Relaxed structures: Fm-3m ZrO2(110) on Pmc21 AlGaN2(100) [wurtzite (11-20)]

3 cells of ZrO2(110) on 2 of AlGaN2(100), with [001] along [001]; the film is strained by +0.9% and +0.1% in the plane and −0.4% along its normal. The learned potential PET-MAD placed the film on the substrate, for up to three pairs of terminations. DFT then relaxed up to 6 Å on each side of the interface, with the rest of the substrate held and the rest of the film rigid, and the same atoms of each slab alone.

The interface (24 Al, 24 Ga, 48 N, 66 O and 33 Zr atoms), relaxed in r2SCAN+rVV10:
195
Lattice="5.0877 0 0 0 10.8702 0 0 0 50.4" pbc="T T F"
N 0.616 0.947 6.539
N 3.158 4.485 6.54
N 0.616 6.382 6.539
N 3.158 9.92 6.54
Ga 2.424 0.736 6.719
Ga 4.968 4.695 6.719
Ga 2.424 6.171 6.719
Ga 4.968 10.13 6.719
Al 0.004 1.836 8.047
Al 2.545 3.597 8.046
Al 0.004 7.271 8.047
Al 2.545 9.032 8.046
N 3.204 1.845 8.072
N 0.656 3.588 8.073
N 3.204 7.28 8.072
N 0.656 9.024 8.073
N 0.579 0.953 9.649
N 3.122 4.481 9.648
N 0.579 6.388 9.649
N 3.122 9.916 9.648
Ga 2.541 0.906 9.672
Ga 5.083 4.528 9.673
Ga 2.541 6.341 9.672
Ga 5.083 9.963 9.673
Al 5.086 1.818 11.224
N 3.194 1.85 11.222
N 0.649 3.585 11.223
Al 2.541 3.617 11.223
N 3.194 7.285 11.222
Al 5.086 7.253 11.224
N 0.649 9.02 11.223
Al 2.541 9.052 11.223
N 0.58 0.944 12.791
Ga 2.542 0.915 12.791
N 3.124 4.491 12.791
Ga 5.086 4.52 12.791
N 0.58 6.379 12.791
Ga 2.542 6.35 12.791
N 3.124 9.926 12.791
Ga 5.086 9.955 12.791
Al 0 1.816 14.362
N 3.199 1.854 14.362
N 0.655 3.581 14.362
Al 2.544 3.619 14.362
Al 0 7.251 14.362
N 3.199 7.289 14.362
N 0.655 9.017 14.362
Al 2.544 9.054 14.362
N 0.58 0.944 15.933
Ga 2.542 0.915 15.933
N 3.124 4.491 15.933
Ga 5.086 4.52 15.933
N 0.58 6.379 15.933
Ga 2.542 6.35 15.933
N 3.124 9.926 15.933
Ga 5.086 9.955 15.933
Al 0 1.816 17.504
N 3.199 1.854 17.504
N 0.655 3.581 17.504
Al 2.544 3.619 17.504
Al 0 7.251 17.504
N 3.199 7.289 17.504
N 0.655 9.017 17.504
Al 2.544 9.054 17.504
N 0.592 0.931 19.041
Ga 2.548 0.908 19.084
N 3.125 4.488 19.077
Ga 5.085 4.519 19.074
Ga 2.545 6.349 19.075
N 0.589 6.372 19.051
N 3.129 9.919 19.108
Ga 0.003 9.953 19.073
Al 0.008 1.824 20.578
N 0.641 3.592 20.644
Al 2.537 3.597 20.646
Al 0.006 7.248 20.599
N 3.207 7.293 20.642
N 3.206 1.818 20.667
N 0.657 9.017 20.653
Al 2.552 9.055 20.703
N 0.648 0.894 22.076
N 0.615 6.39 22.145
N 3.094 4.49 22.199
Ga 2.561 6.314 22.204
Ga 5.084 9.966 22.202
Ga 2.595 0.906 22.322
Ga 5.047 4.529 22.255
N 3.116 9.868 22.395
Al 0.059 1.857 23.483
Al 0.028 7.392 23.583
Al 2.398 3.642 23.733
N 3.307 2.002 23.769
N 0.573 3.565 23.783
N 3.292 7.1 23.791
Al 2.44 8.772 23.92
N 0.585 9.169 23.852
O 0.471 1.1 25.102
O 0.621 6.854 25.147
O 2.841 4.298 25.391
Zr 4.619 10.187 25.553
O 2.964 8.932 25.669
Zr 4.227 2.673 25.835
Zr 4.003 6.168 25.79
O 3.309 0.768 26.239
O 5.073 4.53 26.474
O 2.539 6.274 27.334
O 0.432 9.94 27.294
Zr 1.69 4.403 27.481
O 0.451 2.403 27.571
O 2.978 2.815 27.618
O 5.005 6.942 27.584
Zr 1.937 0.877 27.698
Zr 1.741 8.169 27.665
O 2.773 9.906 28.126
O 0.665 4.548 29.297
O 0.592 0.781 29.447
O 3.165 1.042 29.419
Zr 4.368 2.768 29.384
O 3.214 4.572 29.409
Zr 4.372 6.348 29.438
O 3.055 7.945 29.385
Zr 4.358 9.979 29.433
O 0.589 8.295 29.457
Zr 1.83 0.915 31.201
O 0.562 2.726 31.2
O 3.099 2.726 31.201
Zr 1.83 4.539 31.201
O 0.562 6.349 31.2
O 3.099 6.35 31.201
Zr 1.83 8.162 31.201
O 0.562 9.973 31.2
O 3.099 9.973 31.201
O 0.555 0.915 32.991
O 3.106 0.914 32.99
Zr 4.374 2.727 32.991
O 0.555 4.538 32.991
O 3.106 4.538 32.99
Zr 4.374 6.35 32.991
O 0.555 8.162 32.991
O 3.106 8.161 32.99
Zr 4.374 9.974 32.991
Zr 1.83 0.915 34.781
O 0.562 2.726 34.781
O 3.099 2.726 34.781
Zr 1.83 4.539 34.781
O 0.562 6.349 34.781
O 3.099 6.35 34.781
Zr 1.83 8.162 34.781
O 0.562 9.973 34.781
O 3.099 9.973 34.781
O 0.555 0.915 36.571
O 3.106 0.914 36.571
Zr 4.374 2.727 36.571
O 0.555 4.538 36.571
O 3.106 4.538 36.571
Zr 4.374 6.35 36.571
O 0.555 8.162 36.571
O 3.106 8.161 36.571
Zr 4.374 9.974 36.571
Zr 1.83 0.915 38.361
O 0.562 2.726 38.361
O 3.099 2.726 38.361
Zr 1.83 4.539 38.361
O 0.562 6.349 38.361
O 3.099 6.35 38.361
Zr 1.83 8.162 38.361
O 0.562 9.973 38.361
O 3.099 9.973 38.361
O 3.396 0.914 40.095
Zr 4.401 2.723 40.051
O 3.396 4.537 40.095
Zr 4.401 6.347 40.051
O 3.396 8.16 40.095
Zr 4.401 9.97 40.051
O 0.834 0.917 40.205
O 0.834 4.54 40.205
O 0.834 8.164 40.205
O 0.241 2.727 41.976
O 2.757 2.725 42.008
O 2.757 6.348 42.008
O 0.241 6.351 41.976
O 0.241 9.974 41.976
O 2.757 9.971 42.008
Zr 1.593 0.913 42.225
Zr 1.593 4.536 42.225
Zr 1.593 8.16 42.225
Zr 4.1 2.724 43.545
Zr 4.1 6.348 43.545
Zr 4.1 9.971 43.545
O 0.329 0.917 43.812
O 0.329 4.54 43.812
O 0.329 8.164 43.812
O 2.99 0.913 43.854
O 2.99 4.536 43.854
O 2.99 8.159 43.854

The strained slab of Fm-3m ZrO2(110) alone (66 O and 33 Zr atoms), relaxed in r2SCAN+rVV10:
99
Lattice="5.0877 0 0 0 10.8702 0 0 0 32" pbc="T T F"
O 2.99 0.916 6.946
O 2.99 4.539 6.946
O 2.99 8.161 6.946
O 0.334 0.914 6.984
O 0.334 4.538 6.985
O 0.334 8.164 6.984
Zr 4.121 2.727 7.243
Zr 4.12 6.351 7.243
Zr 4.122 9.974 7.243
Zr 1.615 0.916 8.565
Zr 1.614 4.539 8.566
Zr 1.615 8.162 8.565
O 0.289 2.727 8.8
O 2.803 2.728 8.799
O 0.289 6.351 8.799
O 2.803 6.35 8.799
O 0.289 9.974 8.8
O 2.803 9.974 8.798
O 0.828 0.915 10.58
O 0.827 4.539 10.58
O 0.828 8.162 10.58
O 3.389 0.915 10.685
Zr 4.402 2.727 10.715
O 3.39 4.539 10.686
Zr 4.402 6.351 10.715
O 3.389 8.163 10.685
Zr 4.402 9.974 10.715
Zr 1.831 0.916 12.419
O 0.563 2.727 12.419
O 3.099 2.727 12.419
Zr 1.831 4.54 12.419
O 0.563 6.35 12.419
O 3.099 6.351 12.419
Zr 1.831 8.163 12.419
O 0.563 9.974 12.419
O 3.099 9.974 12.419
O 0.555 0.916 14.209
O 3.106 0.915 14.209
Zr 4.375 2.728 14.209
O 0.555 4.539 14.209
O 3.106 4.539 14.209
Zr 4.375 6.351 14.209
O 0.555 8.162 14.209
O 3.106 8.162 14.209
Zr 4.375 9.975 14.209
Zr 1.831 0.916 15.999
O 0.563 2.727 15.999
O 3.099 2.727 15.999
Zr 1.831 4.54 15.999
O 0.563 6.35 15.999
O 3.099 6.351 15.999
Zr 1.831 8.163 15.999
O 0.563 9.974 15.999
O 3.099 9.974 15.999
O 0.555 0.916 17.789
O 3.106 0.915 17.789
Zr 4.375 2.728 17.789
O 0.555 4.539 17.789
O 3.106 4.539 17.789
Zr 4.375 6.351 17.789
O 0.555 8.162 17.789
O 3.106 8.162 17.789
Zr 4.375 9.975 17.789
Zr 1.831 0.916 19.579
O 0.563 2.727 19.579
O 3.099 2.727 19.579
Zr 1.831 4.54 19.579
O 0.563 6.35 19.579
O 3.099 6.351 19.579
Zr 1.831 8.163 19.579
O 0.563 9.974 19.579
O 3.099 9.974 19.579
O 3.397 0.914 21.313
Zr 4.402 2.724 21.27
O 3.397 4.538 21.313
Zr 4.402 6.348 21.27
O 3.397 8.161 21.313
Zr 4.402 9.971 21.27
O 0.835 0.918 21.423
O 0.835 4.541 21.423
O 0.835 8.165 21.423
O 0.241 2.728 23.194
O 2.757 2.726 23.226
O 2.757 6.349 23.226
O 0.241 6.351 23.194
O 0.241 9.975 23.194
O 2.757 9.972 23.226
Zr 1.594 0.914 23.443
Zr 1.594 4.537 23.443
Zr 1.594 8.161 23.443
Zr 4.1 2.725 24.764
Zr 4.1 6.348 24.764
Zr 4.1 9.972 24.764
O 0.329 0.918 25.03
O 0.329 4.541 25.03
O 0.329 8.165 25.03
O 2.991 0.913 25.072
O 2.991 4.537 25.072
O 2.991 8.16 25.072

The interface (24 Al, 24 Ga, 48 N, 66 O and 33 Zr atoms), relaxed in r2SCAN+rVV10:
195
Lattice="5.0877 0 0 0 10.8702 0 0 0 50.4" pbc="T T F"
N 3.234 1.844 6.509
N 0.689 3.591 6.509
N 3.234 7.279 6.509
N 0.689 9.027 6.509
Al 4.994 1.993 6.721
Al 2.449 3.441 6.724
Al 4.994 7.428 6.721
Al 2.449 8.876 6.724
Ga 2.554 0.9 8.025
Ga 0.01 4.534 8.026
Ga 2.554 6.335 8.025
Ga 0.01 9.969 8.026
N 0.597 0.937 8.077
N 3.14 4.497 8.079
N 0.597 6.372 8.077
N 3.14 9.932 8.079
N 3.195 1.842 9.643
N 0.65 3.593 9.643
N 3.195 7.277 9.643
N 0.65 9.028 9.643
Al 0.003 1.819 9.667
Al 2.546 3.615 9.668
Al 0.003 7.254 9.667
Al 2.546 9.05 9.668
N 0.588 0.94 11.22
Ga 2.547 0.913 11.217
Ga 0.003 4.521 11.217
N 3.132 4.494 11.221
Ga 2.547 6.348 11.217
N 0.588 6.375 11.22
N 3.132 9.929 11.221
Ga 0.003 9.956 11.217
Al 0 1.816 12.786
N 3.199 1.854 12.786
N 0.655 3.581 12.786
Al 2.544 3.619 12.786
Al 0 7.251 12.786
N 3.199 7.289 12.786
N 0.655 9.017 12.786
Al 2.544 9.054 12.786
N 0.58 0.944 14.356
Ga 2.542 0.915 14.356
N 3.124 4.491 14.356
Ga 5.086 4.52 14.356
N 0.58 6.379 14.356
Ga 2.542 6.35 14.356
N 3.124 9.926 14.356
Ga 5.086 9.955 14.356
Al 0 1.816 15.927
N 3.199 1.854 15.927
N 0.655 3.581 15.927
Al 2.544 3.619 15.927
Al 0 7.251 15.927
N 3.199 7.289 15.927
N 0.655 9.017 15.927
Al 2.544 9.054 15.927
N 0.58 0.944 17.498
Ga 2.542 0.915 17.498
N 3.124 4.491 17.498
Ga 5.086 4.52 17.498
N 0.58 6.379 17.498
Ga 2.542 6.35 17.498
N 3.124 9.926 17.498
Ga 5.086 9.955 17.498
N 3.201 1.858 19.05
Al 0.003 1.825 19.082
N 0.65 3.597 19.104
Al 2.545 3.62 19.071
Al 0 7.248 19.073
N 3.197 7.279 19.062
N 0.65 9.019 19.062
Al 2.539 9.046 19.05
Ga 2.546 0.897 20.591
N 3.122 4.487 20.649
Ga 2.541 6.341 20.617
N 0.586 6.365 20.644
N 3.123 9.918 20.595
Ga 5.077 9.986 20.619
N 0.592 0.982 20.667
Ga 5.084 4.511 20.705
N 3.24 1.879 22.122
Al 2.532 3.594 22.2
Al 0.022 7.291 22.204
N 3.224 7.257 22.192
N 0.638 9.026 22.155
Al 2.516 9.035 22.179
Al 0.032 1.818 22.321
N 0.632 3.636 22.401
Ga 2.578 0.836 23.523
Ga 2.545 6.191 23.627
N 3.072 9.935 23.647
Ga 4.928 9.928 23.669
N 0.66 0.812 23.79
N 3.069 4.351 23.8
N 0.677 6.584 23.794
Ga 4.937 4.824 23.898
O 2.907 1.632 25.308
O 3.076 6.464 25.442
O 0.206 9.306 25.469
Zr 1.936 3.464 25.565
O 0.351 4.765 25.772
Zr 1.458 7.566 25.847
Zr 1.401 0.189 25.938
O 0.56 2.089 26.282
O 2.54 9.246 26.262
O 2.76 3.8 27.304
O 0.121 7.379 27.379
Zr 4.016 9.123 27.548
Zr 4.136 5.539 27.603
O 0.115 10.852 27.626
O 2.664 0.426 27.67
Zr 4.21 1.928 27.724
O 2.686 7.217 27.746
O 5.06 3.795 28.168
Zr 1.594 0.091 29.44
O 0.39 1.803 29.437
O 2.936 5.414 29.422
O 0.361 5.767 29.398
O 0.476 9.135 29.449
O 3.017 9.241 29.382
O 2.922 2.098 29.475
Zr 1.571 3.762 29.46
Zr 1.62 7.388 29.488
O 0.304 0.139 31.237
O 2.855 0.138 31.236
Zr 4.123 1.951 31.237
O 0.304 3.762 31.237
O 2.855 3.762 31.236
Zr 4.123 5.574 31.237
O 0.304 7.385 31.237
O 2.855 7.385 31.236
Zr 4.123 9.198 31.237
Zr 1.579 0.139 33.027
O 0.311 1.95 33.026
O 2.848 1.95 33.027
Zr 1.579 3.763 33.027
O 0.311 5.573 33.026
O 2.848 5.574 33.027
Zr 1.579 7.386 33.027
O 0.311 9.197 33.026
O 2.848 9.197 33.027
O 0.304 0.139 34.817
O 2.855 0.138 34.816
Zr 4.123 1.951 34.817
O 0.304 3.762 34.817
O 2.855 3.762 34.816
Zr 4.123 5.574 34.817
O 0.304 7.385 34.817
O 2.855 7.385 34.816
Zr 4.123 9.198 34.817
Zr 1.579 0.139 36.607
O 0.311 1.95 36.606
O 2.848 1.95 36.607
Zr 1.579 3.763 36.607
O 0.311 5.573 36.606
O 2.848 5.574 36.607
Zr 1.579 7.386 36.607
O 0.311 9.197 36.606
O 2.848 9.197 36.607
O 0.304 0.139 38.397
O 2.855 0.138 38.397
Zr 4.123 1.951 38.397
O 0.304 3.762 38.397
O 2.855 3.762 38.397
Zr 4.123 5.574 38.397
O 0.304 7.385 38.397
O 2.855 7.385 38.397
Zr 4.123 9.198 38.397
Zr 1.606 0.135 40.087
O 0.601 1.949 40.131
Zr 1.606 3.759 40.087
O 0.601 5.572 40.131
Zr 1.606 7.382 40.087
O 0.601 9.196 40.131
O 3.127 1.953 40.241
O 3.127 5.576 40.241
O 3.127 9.199 40.241
O 2.533 0.139 42.012
O 5.05 0.137 42.044
O 2.533 3.763 42.012
O 5.05 3.76 42.044
O 2.533 7.386 42.012
O 5.05 7.384 42.044
Zr 3.886 1.949 42.261
Zr 3.886 5.572 42.261
Zr 3.886 9.195 42.261
Zr 1.305 0.136 43.581
Zr 1.305 3.76 43.581
Zr 1.305 7.383 43.581
O 2.622 1.953 43.847
O 2.622 5.576 43.847
O 2.622 9.199 43.847
O 0.195 1.948 43.89
O 0.195 5.571 43.89
O 0.195 9.195 43.89
